Relaxed surfaces of Ag5Mg2Li2 (I4/mmm)

Miller indices refer to the conventional cell with roughly a = 3.2 Å, c = 29.5 Å. A slab's termination, or an adsorbate's site, needn't be the most stable one. Unless it was free, the lattice is the bulk crystal's, which may come from another functional.

A (109) slab (25 Ag, 10 Li and 10 Mg atoms), relaxed in r2SCAN:
45
Lattice="3.2606 0 0 -1.6303 20.4697 0 0 0 23.78" pbc="T T F"
Li 0 8.498 7.125
Li 1.63 15.332 7.08
Mg 1.63 19.925 7.194
Mg 0.001 4.029 7.327
Ag 1.631 1.735 7.416
Ag 0 17.627 7.372
Ag 1.63 10.781 7.464
Ag 0 13.061 7.468
Ag 1.631 6.273 7.716
Ag 0 15.262 9.328
Ag 1.63 8.559 9.359
Li 1.63 13.038 9.563
Mg 1.631 17.576 9.594
Ag 0 19.923 9.649
Mg 0.001 1.786 9.697
Ag 1.631 4.115 9.747
Ag 0.001 10.841 9.755
Li 0.001 6.38 9.852
Ag 0 8.503 11.739
Mg 1.63 15.215 11.746
Ag -0.001 12.895 11.768
Li 0 3.998 11.912
Li 1.63 10.667 11.868
Ag 0 17.567 11.89
Ag 1.631 1.77 12.012
Ag 1.631 6.162 12.041
Mg 1.631 19.919 12.034
Li 1.629 8.286 13.928
Ag 1.63 3.824 14.025
Ag -0.001 10.55 14.033
Mg 1.63 12.879 14.083
Ag 0 15.212 14.131
Li 0 1.627 14.217
Mg 1.63 17.559 14.186
Ag 0 6.107 14.421
Ag 0 19.873 14.452
Ag -0.001 8.392 16.064
Ag 1.63 1.604 16.312
Ag 0 3.884 16.316
Ag -0.001 12.93 16.364
Ag 0 17.508 16.408
Mg 1.629 10.636 16.453
Mg 1.63 15.21 16.586
Li 1.63 6.167 16.655
Li 1.631 19.803 16.7

A (001) slab (5 Ag, 2 Li and 2 Mg atoms), relaxed in r2SCAN with the first 3 atoms held:
9
Lattice="3.2606 0 0 0 3.2606 0 0 0 27.1585" pbc="T T F"
Li 1.63 1.63 11.702
Ag 0 0 13.216
Mg 1.63 1.63 14.897
Li 0 0 7.172
Ag 1.63 1.63 8.59
Ag 0 0 10.269
Ag 0 0 16.572
Mg 1.63 1.63 18.306
Ag 0 0 19.906

A (107) slab (25 Ag, 10 Li and 10 Mg atoms), relaxed in r2SCAN with the first 16 atoms held:
45
Lattice="3.2606 0 0 -1.6303 18.2745 0 0 0 26.8057" pbc="T T F"
Ag 1.63 5.203 11.342
Ag 0 2.891 11.581
Li 1.63 0.762 11.966
Ag 1.63 16.835 12.293
Mg 0 14.504 12.517
Ag 1.63 12.166 12.735
Mg 0 9.828 12.953
Ag 1.63 7.497 13.176
Li 0 5.296 13.504
Ag 1.63 3.167 13.889
Ag 0 0.855 14.127
Li 0 17 14.512
Ag 1.63 14.799 14.84
Mg 0 12.468 15.063
Ag 1.63 10.13 15.281
Mg 0 7.792 15.499
Mg 1.63 0.31 7.393
Ag 0 2.612 7.38
Mg 0 13.978 7.748
Ag 1.63 16.294 7.733
Ag 1.63 11.72 8.249
Li 0 9.397 8.285
Ag 1.63 7.203 8.932
Ag 0 4.93 8.985
Li 1.63 2.824 9.461
Ag 0 0.601 9.759
Mg 0 16.567 9.995
Ag 1.63 14.24 10.159
Ag 1.63 9.583 10.547
Mg 0 11.899 10.461
Li 0 7.379 11.003
Ag 1.63 5.478 15.707
Li 0 3.233 15.991
Ag 1.63 1.126 16.533
Ag 1.63 17.087 16.603
Li 0 14.902 17.015
Ag 1.63 12.709 17.393
Mg 0 10.41 17.679
Ag 1.63 8.114 17.751
Ag 1.63 3.575 18.041
Mg 0 5.857 18.094
Li 0 1.43 18.769
Ag 0 17.449 18.843
Ag 1.63 15.176 19.082
Li 0 13.029 19.518
